Relaxed crystal structures

SiO2N (Cmc21), relaxed in r2SCAN:
{"group": "Cmc2_1", "cell": {"a": 5.267, "b": 9.114, "c": 8.523}, "sites": [["Si", "4a", 0, 0.156, 0], ["Si", "4a", 0, 0.1773, 0.3767], ["O", "4a", 0, 0.0148, 0.4507], ["O", "4a", 0, 0.1661, 0.1884], ["O", "8b", 0.2487, 0.2662, 0.4322], ["N", "4a", 0, 0.4814, 0.1257], ["N", "4a", 0, 0.4821, 0.7478]]}

Si3O6N (Cmc21), relaxed in r2SCAN:
{"group": "Cmc2_1", "cell": {"a": 14.041, "b": 17.355, "c": 5.051}, "sites": [["Si", "8b", 0.296, 0.0488, 0.28], ["Si", "8b", 0.2061, 0.2111, 0.2801], ["Si", "4a", 0, 0.2739, 0.2531], ["Si", "4a", 0, 0.3778, 0.7535], ["O", "4a", 0, 0.3471, 0.4514], ["O", "4a", 0, 0.3044, 0.951], ["O", "8b", 0.0924, 0.2213, 0.3038], ["O", "8b", 0.0925, 0.4299, 0.8067], ["O", "8b", 0.2315, 0.1229, 0.3472], ["O", "8b", 0.2723, 0.0197, 0.9846], ["O", "8b", 0.2588, 0.2684, 0.4844], ["N", "8b", 0.0389, 0.0932, 0.812]]}

SiO2N (Imma), relaxed in r2SCAN:
{"group": "Imma", "cell": {"a": 5.274, "b": 10.13, "c": 8.512}, "sites": [["Si", "8h", 0, 0.0995, 0.1461], ["O", "4a", 0, 0, 0], ["O", "4e", 0, 0.25, 0.0816], ["O", "8g", 0.25, 0.0747, 0.25], ["N", "8h", 0, 0.196, 0.6236]]}

Si2O4N (Cm), relaxed in r2SCAN:
{"group": "Im", "cell": {"a": 5.1, "b": 10.179, "c": 8.278, "beta": 88.87}, "sites": [["Si", "4b", 0, 0.1485, 0.148], ["Si", "4b", -0.011, 0.3513, 0.8603], ["O", "4b", 0.0513, 0.25, 0.0028], ["O", "2a", 0.0456, 0, 0.082], ["O", "2a", -0.0001, 0.5, 0.9302], ["O", "4b", 0.2005, 0.178, 0.2921], ["O", "4b", 0.2037, 0.3359, 0.716], ["N", "4b", -0.0184, 0.0537, 0.683]]}

SiO2N (R3), relaxed in r2SCAN:
{"group": "R3", "cell": {"a": 12.783, "c": 7.464}, "sites": [["Si", "9b", 0.0042, 0.7589, 0.5167], ["Si", "9b", 0.7594, 0.7553, 0.5], ["O", "9b", 0.1095, 0.227, 0.5606], ["O", "9b", 0.2243, 0.44, 0.1215], ["O", "9b", 0.6973, 0.657, 0.6569], ["O", "9b", 0.9709, 0.6778, 0.6947], ["N", "9b", 0.0889, 0.1701, 0.0588], ["N", "9b", 0.0279, 0.1549, 0.9467]]}

Si3O6N2 (Fmm2), relaxed in r2SCAN:
{"group": "Fmm2", "cell": {"a": 12.303, "b": 12.827, "c": 8.886}, "sites": [["Si", "8b", 0.25, 0.25, 0], ["Si", "16e", 0.13, 0.1196, 0.2489], ["O", "8c", 0, 0.1238, 0.2625], ["O", "8d", 0.169, 0, 0.2331], ["O", "16e", 0.1667, 0.1845, 0.1027], ["O", "16e", 0.1818, 0.1699, 0.3981], ["N", "16e", 0.0444, 0.1249, 0.765]]}

SiO2N (R-3), relaxed in r2SCAN:
{"group": "R-3", "cell": {"a": 13.693, "c": 14.561}, "sites": [["Si", "18f", 0.0001, 0.2258, 0.1076], ["Si", "18f", 0.774, -0.0004, 0.1076], ["O", "18f", 0.9019, 0.0979, 0.1289], ["O", "18f", 0.98, 0.3137, 0.1663], ["O", "18f", 0.1196, 0.2396, 0.1366], ["O", "18f", -0.0004, 0.2529, 0], ["N", "18f", 0.1324, 0.1727, 0.3871], ["N", "18f", 0.0739, 0.1979, 0.3596]]}

SiO2N (I41/amd), relaxed in r2SCAN:
{"group": "I4_1/amd", "origin": 2, "cell": {"a": 10.022, "c": 9.847}, "sites": [["Si", "16g", 0.1533, 0.4033, 0.875], ["O", "16f", 0.189, 0, 0], ["O", "16h", 0, 0.4255, 0.8291], ["N", "16h", 0, 0.0541, 0.5068]]}

SiO2N (Fdd2), relaxed in r2SCAN:
{"group": "Fdd2", "cell": {"a": 14.042, "b": 9.987, "c": 14.013}, "sites": [["Si", "8a", 0, 0, 0.1533], ["Si", "8a", 0, 0, 0.8412], ["Si", "16b", 0.156, -0.0001, -0.0029], ["O", "16b", 0.9101, 1.0399, 0.0871], ["O", "16b", 0.0899, 1.0402, 0.9071], ["O", "16b", 1.0269, 0.1251, 0.2203], ["O", "16b", -0.0272, 0.1249, 0.7741], ["N", "16b", 0.7915, 0.4119, 0.2096], ["N", "16b", 0.8395, 0.3598, 0.1606]]}
